Relaxed surfaces of Al2GeO5 (I41/amd)

Miller indices refer to the conventional cell with roughly a = 5.3 Å, c = 12.0 Å. A slab's termination, or an adsorbate's site, needn't be the most stable one. Unless it was free, the lattice is the bulk crystal's, which may come from another functional.

A (001) slab (16 Al, 8 Ge and 40 O atoms), relaxed in r2SCAN:
64
Lattice="5.2772 0 0 0 10.5545 0 0 0 26.2037" pbc="T T F"
O 4.221 1.344 7.215
O 3.695 3.933 7.215
O 3.695 6.622 7.215
O 4.221 9.21 7.215
Al 5.144 0 7.59
Al 2.772 5.277 7.59
Ge 3.958 2.639 8.306
Ge 3.958 7.916 8.306
O 1.217 0 8.608
O 1.422 5.277 8.608
O 2.553 2.606 9.37
O 0.086 2.672 9.37
O 0.086 7.883 9.37
O 2.553 7.949 9.37
Al 1.338 1.337 10.04
Al 1.301 3.94 10.04
Al 1.301 6.615 10.04
Al 1.338 9.217 10.04
O 2.563 0 10.597
O 0.075 5.277 10.597
O 0.17 0 10.742
O 2.469 5.277 10.742
O 1.319 2.639 11.521
O 1.319 7.916 11.521
Ge 3.96 0 11.595
Ge 3.955 5.277 11.595
O 3.948 1.441 12.541
O 3.968 3.836 12.541
O 3.968 6.718 12.541
O 3.948 9.113 12.541
Al 0 2.631 13.102
Al 2.639 2.646 13.102
Al 0 7.924 13.102
Al 2.639 7.908 13.102
O 1.33 1.441 13.663
O 1.309 3.836 13.663
O 1.309 6.718 13.663
O 1.33 9.113 13.663
Ge 1.317 0 14.609
Ge 1.322 5.277 14.609
O 3.958 2.639 14.683
O 3.958 7.916 14.683
O 5.107 0 15.461
O 2.809 5.277 15.461
O 2.714 0 15.607
O 5.202 5.277 15.607
Al 3.939 1.337 16.163
Al 3.977 3.94 16.163
Al 3.977 6.615 16.163
Al 3.939 9.217 16.163
O 2.724 2.606 16.834
O 5.191 2.672 16.834
O 2.724 7.949 16.834
O 5.191 7.883 16.834
O 4.06 0 17.596
O 3.856 5.277 17.596
Ge 1.319 2.639 17.898
Ge 1.319 7.916 17.898
Al 0.133 0 18.614
Al 2.505 5.277 18.614
O 1.056 1.344 18.989
O 1.583 3.933 18.989
O 1.583 6.622 18.989
O 1.056 9.21 18.989

A (001) slab (8 Al, 4 Ge and 20 O atoms), relaxed in r2SCAN with the first 12 atoms held:
32
Lattice="5.2772 0 0 0 5.2772 0 0 0 25.2614" pbc="T T F"
Al 0 0 10.624
Al 0 2.639 10.624
O 1.2 3.958 11.217
O 4.078 3.958 11.217
O 0 1.319 12.159
Ge 2.639 3.958 12.159
O 2.639 0.12 13.102
O 2.639 2.519 13.102
Al 1.319 1.319 13.695
Al 3.958 1.319 13.695
O 0 0.12 14.288
O 0 2.519 14.288
O 0 2.883 6.878
O 0 5.033 6.878
Al 1.2 3.958 7.703
Al 4.078 3.958 7.703
O 2.639 2.791 7.965
O 2.639 5.125 7.965
Ge 2.639 1.319 8.919
O 0 3.958 9.168
O 1.215 1.319 9.925
O 4.062 1.319 9.925
O 2.639 1.319 15.235
Ge 0 3.958 15.238
O 1.453 3.958 16.129
O 3.824 3.958 16.129
Al 2.639 0.009 16.808
Al 2.639 2.629 16.808
O 1.376 1.319 17.394
O 3.901 1.319 17.394
O 2.639 3.958 18.145
Ge 0 1.319 18.55
